ScPbAsBr2 (P-6m2)

ScPbAsBr2 was modelled from YPbPI2 (P-6m2; itself a randomly generated crystal) by replacing Y by Sc, then replacing I by Br, then replacing P by As.

r2SCAN+rVV10: meta-GGA DFT (our DFT code), gave the structure
HSE06: hybrid DFT (VASP), at the r2SCAN+rVV10 geometry
rVV10: plane-wave DFT (our DFT code), relaxed for itself
WC: plane-wave DFT with the Wu-Cohen GGA (GPAW), at the r2SCAN+rVV10 geometry

Computing times, on virtual CPUs of a shared Intel Xeon (Granite Rapids) server
Method | k-points | One run
r2SCAN+rVV10 (our DFT code) | 7×7×2 | 59 s on 1 CPU
r2SCAN+rVV10 (VASP) | 7×7×2 | not given
rVV10 (our DFT code) | 7×7×2 | 27 s on 1 CPU
WC (GPAW) | 7×7×2 | not given
HSE06 (VASP) | 4×4×1 | not given
One run is the wall time to compute the 5-atom cell from scratch, at fixed geometry with those k-points, plus any analysis of its bands, orbitals and charges, which differs between methods.

A machine-learned potential finds that this structure, once disturbed, distorts and gains at least 212 meV per atom. Spin-orbit coupling is left out of the properties listed below, though the crystal holds Pb. The formation energy's elemental references include the Br2 molecule.

Hexagonal, P-6m2 (No. 187), with a = 4.348 Å, c = 11.664 Å
As 1e (2/3, 1/3, 0)
Sc 1a (0, 0, 0)
Br 2i (2/3, 1/3, 0.3444)
Pb 1d (1/3, 2/3, 1/2)

Sc has 3 As at 2.51 Å; Pb has 6 Br at 3.10 Å.

Property | Method and value
Band gap (eV) | r2SCAN+rVV10 gives 1.28, HSE06 gives 1.59, rVV10 gives 0.79, WC gives 0.96
Formation energy (eV/atom) | r2SCAN+rVV10 gives −0.821, rVV10 gives −0.730
Volume per atom (Å³) | r2SCAN+rVV10 gives 38.20, rVV10 gives 37.90
Harmonic-mean electron mass (m_e) | rVV10 gives 0.316
Harmonic-mean hole mass (m_e) | r2SCAN+rVV10 gives 1.17
Highest TO phonon at Γ (cm⁻¹) | rVV10 gives 306

In r2SCAN+rVV10 the gap is nearly direct; the valence edge is mainly As p and Sc d; the conduction edge is mainly Pb p.

At 0 K, rVV10 finds it unstable, with imaginary vibration at the zone centre (down to 77i cm⁻¹).